Relaxed structures: Fm-3m SrCl2(111) on R-3c Fe2O3(0001)

1 cell of SrCl2(111) on 1 of Fe2O3(0001), with [1-10] along [1-210]; the film is strained by +1.4% and +1.4% in the plane and −1.5% along its normal. The learned potential PET-MAD placed the film on the substrate, for up to three pairs of terminations. DFT then relaxed up to 6 Å on each side of the interface, with the rest of the substrate held and the rest of the film rigid, and the same atoms of each slab alone.

The interface (10 Cl, 20 Fe, 30 O and 5 Sr atoms), relaxed in r2SCAN+rVV10:
65
Lattice="4.9925 0 0 -2.4963 4.3237 0 0 0 53.76" pbc="T T F"
Fe 0 0.001 6.956
O 3.224 0.063 7.081
O 0.94 1.501 7.082
O 3.326 2.761 7.082
Fe 0 2.882 7.964
Fe 2.496 1.441 8.323
O -0.773 1.544 9.315
O 1.544 2.88 9.317
O -0.77 4.221 9.317
Fe 2.496 4.323 10.183
Fe -0.001 2.882 10.726
O 3.458 0 11.562
O 0.767 1.329 11.562
O -1.729 2.995 11.562
Fe 2.496 1.441 12.398
Fe 0 0 13.01
O 1.729 0.113 13.845
O 4.03 1.441 13.845
O 1.729 2.77 13.845
Fe 0 2.882 14.681
Fe 2.496 1.441 15.293
O 0.767 1.554 16.128
O -1.534 2.882 16.128
O 0.767 4.211 16.128
Fe 0 0 16.964
Fe 0 2.882 17.576
O 1.534 0 18.411
O -0.767 1.329 18.411
O 1.729 2.995 18.411
Fe 2.496 1.441 19.247
Fe 0 0 19.859
O 3.263 0.113 20.694
O 0.962 1.441 20.694
O 3.263 2.77 20.694
Fe 0 2.882 21.53
Fe 2.496 1.441 22.142
O -0.767 1.554 22.977
O 1.534 2.882 22.977
O -0.767 4.211 22.977
Fe 0 0 23.812
Fe 0.001 2.882 24.404
O 0.776 1.345 25.264
O -1.718 2.98 25.264
O 0.945 4.322 25.264
Fe 2.498 1.441 26.183
Fe 0.002 0 26.657
O 1.678 0.142 27.547
O 4.033 1.38 27.548
O 1.784 2.801 27.548
Fe 0.002 2.882 27.895
Sr 2.499 1.441 29.93
Cl 0.002 2.882 30.134
Cl -2.494 4.323 30.947
Cl 2.499 1.44 32.919
Sr -2.494 4.323 33.9
Cl 0.002 2.881 34.872
Cl -2.494 4.323 36.888
Sr 0.002 2.881 37.859
Cl 2.498 1.44 38.831
Cl 0.002 2.881 40.847
Sr 2.498 1.44 41.819
Cl -2.495 4.322 42.781
Cl 2.492 1.437 44.788
Sr 2.49 4.316 45.748
Cl -0.002 2.881 46.807

The strained slab of Fm-3m SrCl2(111) alone (10 Cl and 5 Sr atoms), relaxed in r2SCAN+rVV10:
15
Lattice="4.9925 0 0 -2.4963 4.3237 0 0 0 32" pbc="T T F"
Cl 0 2.883 7.053
Sr 2.495 1.443 8.113
Cl 4.991 0.002 9.071
Cl 2.495 1.444 11.078
Sr -0.001 0.003 12.04
Cl -0.001 2.886 13.012
Cl -0.001 0.003 15.028
Sr -0.001 2.886 15.999
Cl 2.495 1.444 16.971
Cl -0.001 2.886 18.987
Sr 2.495 1.444 19.959
Cl -0.002 0.003 20.921
Cl 2.489 1.441 22.928
Sr 2.487 4.32 23.888
Cl -0.005 2.885 24.947
